Relaxed structures: Im-3m Ta(110) on Pbcm PbO(100)

10 cells of Ta(110) on 3 of PbO(100), with [3-31] along [01-1]; the film is strained by +2.3% and −0.6% in the plane and −0.9% along its normal. The learned potential PET-MAD placed the film on the substrate, for up to three pairs of terminations. DFT then relaxed up to 6 Å on each side of the interface, with the rest of the substrate held and the rest of the film rigid, and the same atoms of each slab alone.

The interface (O48Pb48Ta50), relaxed in r2SCAN+rVV10:
146
Lattice="4.724 5.5022 0 -9.448 5.5022 0 0 0 46.08" pbc="T T F"
Pb -8.255 5.42 6.849
Pb -3.531 5.42 6.849
Pb 1.193 5.42 6.849
Pb -1.169 2.788 6.851
Pb -5.893 8.29 6.851
Pb -1.169 8.29 6.851
O -3.53 3.232 7.415
O 1.194 3.232 7.415
O -5.893 4.978 7.413
O -1.169 4.978 7.413
O 3.555 4.978 7.413
O -3.53 8.734 7.415
O -1.167 2.225 9.007
O -8.256 5.987 9.005
O -3.532 5.987 9.005
O 1.192 5.987 9.005
O -5.891 7.727 9.007
O -1.167 7.727 9.007
Pb -3.528 2.67 9.572
Pb 1.196 2.67 9.572
Pb -5.891 5.541 9.569
Pb -1.167 5.541 9.569
Pb 3.557 5.541 9.569
Pb -3.528 8.172 9.572
Pb -1.181 2.809 12.781
Pb -8.267 5.444 12.781
Pb -3.543 5.444 12.781
Pb 1.181 5.444 12.781
Pb -5.905 8.311 12.781
Pb -1.181 8.311 12.781
O -3.543 3.254 13.351
O 1.181 3.254 13.351
O -5.905 4.999 13.351
O -1.181 4.999 13.351
O 3.543 4.999 13.351
O -3.543 8.756 13.351
O -1.181 2.248 14.942
O -8.267 6.005 14.942
O -3.543 6.005 14.942
O 1.181 6.005 14.942
O -5.905 7.75 14.942
O -1.181 7.751 14.942
Pb -3.543 2.693 15.512
Pb 1.181 2.693 15.512
Pb -5.905 5.56 15.512
Pb -1.181 5.56 15.512
Pb 3.543 5.56 15.512
Pb -3.543 8.195 15.512
Pb -1.181 2.809 18.696
Pb -8.267 5.444 18.696
Pb -3.543 5.444 18.696
Pb 1.181 5.444 18.696
Pb -5.905 8.311 18.696
Pb -1.181 8.311 18.696
O -3.543 3.254 19.266
O 1.181 3.254 19.266
O -5.905 4.999 19.266
O -1.181 4.999 19.266
O 3.543 4.999 19.266
O -3.543 8.756 19.266
O -1.181 2.248 20.857
O -8.267 6.005 20.857
O -3.543 6.005 20.857
O 1.181 6.005 20.857
O -5.905 7.75 20.857
O -1.181 7.751 20.857
Pb -3.543 2.693 21.427
Pb 1.181 2.693 21.427
Pb -5.905 5.56 21.427
Pb -1.181 5.56 21.427
Pb 3.543 5.56 21.427
Pb -3.543 8.195 21.427
Pb -1.189 2.905 24.548
Pb -8.263 5.465 24.551
Pb -3.555 5.491 24.606
Pb -1.173 8.38 24.608
Pb 1.185 5.502 24.668
Pb -5.914 8.369 24.669
O -3.55 3.287 25.18
O 1.172 3.307 25.178
O -5.905 5.084 25.183
O -1.198 5.071 25.232
O 3.544 5.063 25.18
O -3.533 8.803 25.233
O -1.219 2.271 26.642
O -8.234 6.096 26.646
O -3.624 6.061 26.729
O -1.107 7.818 26.735
O 1.209 5.936 26.845
O -5.943 7.941 26.848
Pb -3.516 2.669 27.319
Pb 1.091 2.758 27.329
Pb 3.624 5.612 27.33
Pb -5.932 5.705 27.32
Pb -1.226 5.632 27.377
Pb -3.502 8.244 27.378
Ta -7.067 5.572 30.146
Ta 1.4 5.592 30.107
Ta -6.152 8.287 30.103
Ta -0.479 8.325 30.148
Ta -2.41 2.807 30.15
Ta 0.482 2.833 30.22
Ta 4.216 5.544 30.223
Ta -4.274 5.553 30.151
Ta -1.403 5.555 30.271
Ta -3.347 8.325 30.272
Ta -1.431 1.447 32.393
Ta -6.154 4.184 32.379
Ta -3.322 4.194 32.38
Ta -0.482 4.182 32.429
Ta 2.348 4.189 32.372
Ta -8.045 6.93 32.391
Ta -5.216 6.941 32.378
Ta -2.376 6.94 32.437
Ta 0.463 6.939 32.378
Ta -4.27 9.698 32.43
Ta -2.375 2.815 34.716
Ta 0.46 2.815 34.716
Ta -7.099 5.566 34.716
Ta -4.264 5.566 34.716
Ta -1.43 5.566 34.716
Ta 1.405 5.566 34.716
Ta 4.239 5.566 34.716
Ta -6.154 8.317 34.716
Ta -3.319 8.317 34.716
Ta -0.485 8.317 34.716
Ta -1.426 1.441 37.063
Ta -6.15 4.192 37.063
Ta -3.315 4.192 37.063
Ta -0.481 4.192 37.063
Ta 2.354 4.192 37.063
Ta -8.039 6.943 37.063
Ta -5.205 6.943 37.063
Ta -2.37 6.943 37.063
Ta 0.464 6.943 37.063
Ta -4.26 9.694 37.063
Ta -2.365 2.818 39.244
Ta 0.469 2.818 39.244
Ta -7.089 5.569 39.244
Ta -4.255 5.569 39.244
Ta -1.421 5.569 39.244
Ta 1.414 5.569 39.244
Ta 4.248 5.569 39.244
Ta -6.145 8.32 39.244
Ta -3.31 8.32 39.244
Ta -0.476 8.32 39.244

The strained slab of Im-3m Ta(110) alone (Ta50), relaxed in r2SCAN+rVV10:
50
Lattice="4.724 5.5022 0 -9.448 5.5022 0 0 0 22.4" pbc="T T F"
Ta -2.378 2.815 6.694
Ta 0.457 2.814 6.694
Ta -7.101 5.565 6.694
Ta -4.267 5.564 6.694
Ta -1.433 5.565 6.694
Ta 1.402 5.564 6.695
Ta 4.237 5.564 6.694
Ta -6.158 8.317 6.694
Ta -3.323 8.316 6.695
Ta -0.488 8.316 6.694
Ta -1.433 1.438 8.896
Ta -6.156 4.189 8.896
Ta -3.322 4.19 8.897
Ta -0.488 4.19 8.896
Ta 2.347 4.19 8.896
Ta -8.046 6.941 8.896
Ta -5.212 6.941 8.896
Ta -2.377 6.941 8.896
Ta 0.457 6.941 8.896
Ta -4.267 9.692 8.896
Ta -2.379 2.813 11.201
Ta 0.455 2.813 11.201
Ta -7.103 5.564 11.201
Ta -4.269 5.564 11.201
Ta -1.434 5.564 11.201
Ta 1.4 5.564 11.201
Ta 4.234 5.564 11.201
Ta -6.158 8.315 11.201
Ta -3.324 8.315 11.201
Ta -0.49 8.315 11.201
Ta -1.43 1.439 13.547
Ta -6.154 4.19 13.547
Ta -3.32 4.19 13.547
Ta -0.485 4.19 13.547
Ta 2.349 4.19 13.547
Ta -8.044 6.941 13.547
Ta -5.209 6.941 13.547
Ta -2.375 6.941 13.547
Ta 0.46 6.941 13.547
Ta -4.265 9.692 13.547
Ta -2.37 2.816 15.729
Ta 0.464 2.816 15.729
Ta -7.094 5.567 15.729
Ta -4.26 5.567 15.729
Ta -1.425 5.567 15.729
Ta 1.409 5.567 15.729
Ta 4.244 5.567 15.729
Ta -6.149 8.318 15.729
Ta -3.315 8.318 15.729
Ta -0.48 8.318 15.729
